Relaxed structures: Pm-3n V3Sn(100) on R-3c InF3(10-14)

3 cells of V3Sn(100) on 2 of InF3(10-14), with [010] along [1-210]; the film is strained by +3.8% and +3.1% in the plane and −2.6% along its normal. The learned potential PET-MAD placed the film on the substrate, for up to three pairs of terminations. DFT then relaxed up to 6 Å on each side of the interface, with the rest of the substrate held and the rest of the film rigid, and the same atoms of each slab alone.

The interface (84 F, 28 In, 15 Sn and 45 V atoms), relaxed in r2SCAN+rVV10:
172
Lattice="5.0827 0 0 0 15.343 0 0 0 44.8" pbc="T T F"
F 1.116 3.408 6.808
F 3.954 7.295 6.846
F 1.116 11.08 6.808
F 3.954 14.966 6.846
In 0.065 2.79 8.313
In 5.019 6.635 8.323
In 0.065 10.462 8.313
In 5.019 14.307 8.323
F 0.828 0.858 8.442
F 4.273 4.696 8.417
F 0.828 8.529 8.442
F 4.273 12.367 8.417
F 3.441 2.084 9.231
F 1.65 5.92 9.23
F 3.441 9.755 9.231
F 1.65 13.592 9.23
F 0.933 3.143 10.167
F 4.158 6.971 10.182
F 0.933 10.815 10.167
F 4.158 14.642 10.182
In 2.567 2.33 11.136
In 2.513 6.166 11.138
In 2.567 10.002 11.136
In 2.513 13.838 11.138
F 1.75 0.426 11.159
F 3.331 4.262 11.153
F 1.75 8.097 11.159
F 3.331 11.933 11.153
F 4.245 1.588 12.08
F 0.838 5.421 12.08
F 4.245 9.259 12.08
F 0.838 13.093 12.08
F 1.673 2.641 12.993
F 3.409 6.476 12.993
F 1.673 10.312 12.993
F 3.409 14.148 12.993
In 0 1.873 13.962
F 4.277 3.791 13.962
In 0 5.709 13.962
F 0.805 7.627 13.962
In 0 9.544 13.962
F 4.277 11.462 13.962
In 0 13.38 13.962
F 0.805 15.298 13.962
F 3.409 1.105 14.93
F 1.673 4.941 14.93
F 3.409 8.777 14.93
F 1.673 12.612 14.93
F 0.868 2.172 15.828
F 4.215 6.008 15.828
F 0.868 9.844 15.828
F 4.215 13.68 15.828
In 2.541 1.405 16.796
F 3.347 3.323 16.796
In 2.541 5.24 16.796
F 1.736 7.158 16.796
In 2.541 9.076 16.796
F 3.347 10.994 16.796
In 2.541 12.912 16.796
F 1.736 14.83 16.796
F 4.215 0.637 17.764
F 0.868 4.473 17.764
F 4.215 8.308 17.764
F 0.868 12.144 17.764
F 1.673 1.704 18.663
F 3.409 5.54 18.663
F 1.673 9.376 18.663
F 3.409 13.211 18.663
In 0 0.936 19.631
F 4.277 2.854 19.631
In 0 4.772 19.631
F 0.805 6.69 19.631
In 0 8.608 19.631
F 4.277 10.526 19.631
In 0 12.444 19.631
F 0.805 14.362 19.631
F 3.409 0.169 20.599
F 1.673 4.004 20.599
F 3.409 7.84 20.599
F 1.673 11.676 20.599
F 0.914 8.951 21.428
F 0.874 1.205 21.505
F 4.125 5.044 21.454
F 4.178 12.784 21.476
In 2.579 8.219 22.428
F 1.736 13.873 22.404
In 2.556 0.421 22.499
In 2.422 4.347 22.467
F 3.459 10.122 22.505
In 2.564 11.995 22.497
F 3.183 2.4 22.613
F 1.724 6.329 22.562
F 0.774 11.392 23.307
F 4.234 7.481 23.427
F 0.66 3.901 23.519
F 4.049 14.888 23.683
F 1.507 8.99 24.008
F 3.317 4.749 24.242
F 1.469 0.483 24.265
F 3.414 12.133 24.497
In 0.204 7.751 25.24
In 5.055 10.858 25.188
F 3.835 1.7 25.332
In 4.777 3.731 25.38
F 1.086 12.763 25.542
In 5.054 15.15 25.544
F 1.551 2.679 25.59
F 3.161 8.16 25.78
F 1.238 5.255 26.359
F 3.77 5.791 26.41
F 2.406 10.576 26.648
F 2.53 14.584 26.677
V 2.265 6.922 26.916
V 2.789 2.495 27.012
V 2.473 12.577 27.004
V 3.664 4.65 28.048
V 1.156 10.177 28.233
V 3.809 10.22 28.155
Sn 4.992 12.628 28.182
V 3.899 15.095 28.223
Sn 0.142 2.214 28.27
V 1.389 4.769 28.291
Sn 4.973 7.62 28.324
V 1.26 14.996 28.259
V 2.417 7.275 29.239
V 2.643 2.198 29.321
V 2.456 12.51 29.35
V 5.082 11.164 30.501
V 0.031 0.881 30.636
Sn 2.655 4.79 30.626
V 0.106 6.013 30.595
Sn 2.563 9.913 30.58
V 0.048 13.844 30.634
Sn 2.585 15.029 30.626
V 0.107 3.569 30.652
V 0.047 8.757 30.732
V 2.553 2.247 31.826
V 2.549 7.358 31.796
V 2.545 12.488 31.845
Sn 0.021 2.196 32.996
V 1.226 4.754 32.996
V 3.895 4.754 32.996
Sn 0.021 7.311 32.996
V 1.226 9.868 32.996
V 3.895 9.868 32.996
Sn 0.021 12.425 32.996
V 1.226 14.983 32.996
V 3.895 14.983 32.996
V 2.562 2.189 34.263
V 2.562 7.303 34.263
V 2.562 12.418 34.263
V 0.01 0.92 35.401
V 0.011 3.46 35.405
Sn 2.552 4.746 35.37
V 0.01 6.035 35.401
V 0.011 8.575 35.405
Sn 2.552 9.861 35.37
V 0.01 11.149 35.401
V 0.011 13.689 35.405
Sn 2.552 14.975 35.37
V 2.557 2.191 36.557
V 2.557 7.306 36.557
V 2.557 12.42 36.557
V 4.126 4.747 37.577
V 0.987 4.751 37.583
V 0.987 9.865 37.583
V 4.126 9.861 37.577
V 0.987 14.979 37.583
V 4.126 14.976 37.577
Sn 0.014 2.191 38.017
Sn 0.014 7.306 38.017
Sn 0.014 12.42 38.017

The strained slab of Pm-3n V3Sn(100) alone (15 Sn and 45 V atoms), relaxed in r2SCAN+rVV10:
60
Lattice="5.0827 0 0 0 15.343 0 0 0 24" pbc="T T F"
V 2.529 6.033 6.48
V 2.529 13.244 6.518
V 2.529 2.916 6.558
Sn 5.07 7.07 7.346
Sn 5.07 2.04 7.38
Sn 5.07 12.457 7.377
V 0.898 9.768 7.749
V 4.16 9.768 7.749
V 1.31 14.931 7.737
V 3.747 14.931 7.737
V 1.247 4.585 7.823
V 3.81 4.585 7.823
V 2.529 2.162 8.7
V 2.529 7.108 8.69
V 2.528 12.499 8.701
V 5.07 8.487 9.93
V 5.07 0.842 10.028
V 5.07 3.416 9.951
V 5.07 5.928 10.021
Sn 2.529 9.805 9.99
V 5.071 11.123 10.017
V 5.07 13.722 9.957
Sn 2.528 4.676 10.142
Sn 2.529 14.927 10.107
V 2.528 7.251 11.147
V 2.528 2.126 11.226
V 2.528 12.335 11.205
Sn 5.071 2.212 12.417
V 1.194 4.77 12.417
V 3.862 4.77 12.417
Sn 5.071 7.327 12.417
V 1.194 9.884 12.417
V 3.862 9.885 12.417
Sn 5.071 12.441 12.417
V 1.194 14.999 12.417
V 3.862 14.999 12.417
V 2.529 2.205 13.684
V 2.529 7.319 13.684
V 2.529 12.434 13.684
V 5.06 0.936 14.822
V 5.061 3.477 14.826
Sn 2.519 4.762 14.791
V 5.06 6.051 14.822
V 5.061 8.591 14.826
Sn 2.519 9.877 14.791
V 5.06 11.165 14.822
V 5.061 13.705 14.826
Sn 2.519 14.991 14.791
V 2.524 2.207 15.978
V 2.524 7.322 15.978
V 2.524 12.436 15.978
V 0.954 4.767 17.004
V 4.093 4.763 16.998
V 0.954 9.881 17.004
V 4.093 9.877 16.998
V 0.954 14.995 17.004
V 4.093 14.992 16.998
Sn 5.064 2.208 17.438
Sn 5.064 7.322 17.438
Sn 5.064 12.436 17.438

The interface (84 F, 28 In, 15 Sn and 45 V atoms), relaxed in r2SCAN+rVV10:
172
Lattice="5.0827 0 0 0 15.343 0 0 0 44.8" pbc="T T F"
F 1.116 3.408 6.64
F 1.116 11.08 6.64
F 3.954 7.295 6.678
F 3.954 14.966 6.678
In 0.065 2.79 8.145
In 0.065 10.462 8.145
F 4.273 4.696 8.25
In 5.019 6.635 8.156
F 4.273 12.367 8.25
In 5.019 14.307 8.156
F 0.828 0.858 8.274
F 0.828 8.529 8.274
F 3.441 2.084 9.063
F 1.65 5.92 9.062
F 3.441 9.755 9.063
F 1.65 13.592 9.062
F 0.933 3.143 10
F 4.158 6.971 10.015
F 0.933 10.815 10
F 4.158 14.642 10.015
F 1.75 0.426 10.991
In 2.567 2.33 10.968
F 3.331 4.262 10.986
In 2.513 6.166 10.97
F 1.75 8.097 10.991
In 2.567 10.002 10.968
F 3.331 11.933 10.986
In 2.513 13.838 10.97
F 4.245 1.588 11.912
F 0.838 5.421 11.912
F 4.245 9.259 11.912
F 0.838 13.093 11.912
F 1.673 2.641 12.826
F 3.409 6.476 12.826
F 1.673 10.312 12.826
F 3.409 14.148 12.826
In 0 1.873 13.794
F 4.277 3.791 13.794
In 0 5.709 13.794
F 0.805 7.627 13.794
In 0 9.544 13.794
F 4.277 11.462 13.794
In 0 13.38 13.794
F 0.805 15.298 13.794
F 3.409 1.105 14.762
F 1.673 4.941 14.762
F 3.409 8.777 14.762
F 1.673 12.612 14.762
F 0.868 2.172 15.66
F 4.215 6.008 15.66
F 0.868 9.844 15.66
F 4.215 13.68 15.66
In 2.541 1.405 16.629
F 3.347 3.323 16.629
In 2.541 5.24 16.629
F 1.736 7.158 16.629
In 2.541 9.076 16.629
F 3.347 10.994 16.629
In 2.541 12.912 16.629
F 1.736 14.83 16.629
F 4.215 0.637 17.597
F 0.868 4.473 17.597
F 4.215 8.308 17.597
F 0.868 12.144 17.597
F 1.673 1.704 18.495
F 3.409 5.54 18.495
F 1.673 9.376 18.495
F 3.409 13.211 18.495
In 0 0.936 19.463
F 4.277 2.854 19.463
In 0 4.772 19.463
F 0.805 6.69 19.463
In 0 8.608 19.463
F 4.277 10.526 19.463
In 0 12.444 19.463
F 0.805 14.362 19.463
F 3.409 0.169 20.431
F 1.673 4.004 20.431
F 3.409 7.84 20.431
F 1.673 11.676 20.431
F 4.22 5.035 21.331
F 0.841 8.945 21.316
F 4.223 12.717 21.324
F 0.817 1.203 21.361
F 3.232 2.411 22.207
F 1.719 6.207 22.244
In 2.501 8.147 22.247
F 1.725 13.901 22.24
In 2.532 0.469 22.275
F 3.305 10.06 22.278
In 2.519 11.985 22.27
In 2.582 4.346 22.394
F 4.185 7.325 23.13
F 0.925 11.136 23.318
F 4.177 15.018 23.264
F 1.218 3.88 23.89
F 3.797 4.79 24.13
F 1.594 8.193 24.089
F 3.408 12.327 24.081
F 1.779 0.712 24.205
F 4.363 2.044 24.605
F 4.292 9.47 24.886
F 0.644 13.461 24.901
In 4.947 7.488 25.042
In 5.07 0.076 25.075
In 5.009 11.464 25.08
In 4.987 3.78 25.598
F 2.209 6.312 26.186
F 2.209 11.416 26.232
F 2.652 3.614 26.269
F 1.971 8.886 26.443
F 2.709 14.047 26.443
Sn 4.773 1.128 27.643
V 2.23 5.052 27.736
Sn 4.782 6.352 27.666
V 2.177 2.456 27.768
V 2.29 7.551 27.803
V 2.281 10.199 27.843
Sn 4.795 11.418 27.805
V 2.26 12.665 27.823
V 2.222 15.245 27.866
V 0.044 3.731 28.662
V 4.882 8.862 29.004
V 5.076 13.961 28.978
V 1.235 1.178 29.977
V 1.222 6.252 29.953
V 1.236 11.438 30.03
V 3.643 1.171 30.13
Sn 2.526 3.734 30.099
V 3.621 6.317 30.139
Sn 2.359 8.843 30.15
V 3.601 11.376 30.205
Sn 2.505 13.96 30.163
V 5.055 3.74 31.287
V 4.919 8.851 31.276
V 5.038 13.961 31.302
Sn 5.069 1.177 32.488
V 2.529 2.397 32.486
V 2.526 5.074 32.489
Sn 5.069 6.292 32.488
V 2.529 7.511 32.486
V 2.526 10.188 32.489
Sn 5.069 11.406 32.488
V 2.529 12.625 32.486
V 2.526 15.303 32.489
V 5.08 3.736 33.667
V 5.08 8.851 33.667
V 5.08 13.965 33.667
Sn 2.54 3.734 34.791
Sn 2.54 8.848 34.791
Sn 2.54 13.963 34.791
V 1.339 1.177 34.934
V 3.737 1.178 34.943
V 1.339 6.291 34.934
V 3.737 6.292 34.943
V 1.339 11.406 34.934
V 3.737 11.406 34.943
V 0.001 3.727 36.148
V 0.001 8.842 36.148
V 0.001 13.956 36.148
V 2.542 2.456 37.113
V 2.543 5.002 37.122
V 2.542 7.57 37.113
V 2.543 10.116 37.122
V 2.542 12.684 37.113
V 2.543 15.231 37.122
Sn 0.002 1.173 37.431
Sn 0.002 6.287 37.431
Sn 0.002 11.402 37.431
V 5.077 3.731 38.152
V 5.077 8.845 38.152
V 5.077 13.96 38.152

The strained slab of Pm-3n V3Sn(100) alone (15 Sn and 45 V atoms), relaxed in r2SCAN+rVV10:
60
Lattice="5.0827 0 0 0 15.343 0 0 0 24" pbc="T T F"
Sn 4.965 1.187 6.621
Sn 4.942 6.297 6.624
Sn 4.941 11.42 6.624
V 2.424 0.165 7.123
V 2.424 2.211 7.123
V 2.402 5.283 7.118
V 2.4 7.308 7.125
V 2.4 10.411 7.126
V 2.401 12.436 7.117
V 4.925 3.744 8.046
V 4.928 8.858 8.048
V 4.925 13.971 8.046
V 1.136 1.189 9.235
V 3.654 1.189 9.209
V 1.122 6.306 9.232
V 3.655 6.305 9.22
V 1.122 11.415 9.232
V 3.655 11.417 9.221
Sn 2.385 3.749 9.338
Sn 2.387 8.861 9.335
Sn 2.384 13.972 9.338
V 4.929 8.857 10.448
V 4.928 3.744 10.457
V 4.928 13.97 10.457
Sn 4.917 1.186 11.687
V 2.377 2.405 11.685
V 2.374 5.082 11.688
Sn 4.917 6.3 11.687
V 2.377 7.52 11.685
V 2.374 10.197 11.688
Sn 4.917 11.415 11.687
V 2.377 12.634 11.685
V 2.374 15.311 11.688
V 4.928 3.745 12.866
V 4.928 8.859 12.866
V 4.928 13.974 12.866
Sn 2.389 3.743 13.99
Sn 2.389 8.857 13.99
Sn 2.389 13.971 13.99
V 1.187 1.185 14.133
V 3.585 1.186 14.142
V 1.187 6.3 14.133
V 3.585 6.301 14.142
V 1.187 11.414 14.133
V 3.585 11.415 14.142
V 4.932 3.736 15.347
V 4.932 8.85 15.347
V 4.932 13.965 15.347
V 2.391 2.464 16.312
V 2.392 5.011 16.321
V 2.391 7.578 16.312
V 2.392 10.125 16.321
V 2.391 12.693 16.312
V 2.392 15.239 16.321
Sn 4.934 1.181 16.63
Sn 4.934 6.296 16.63
Sn 4.934 11.41 16.63
V 4.926 3.739 17.351
V 4.926 8.854 17.351
V 4.926 13.968 17.351
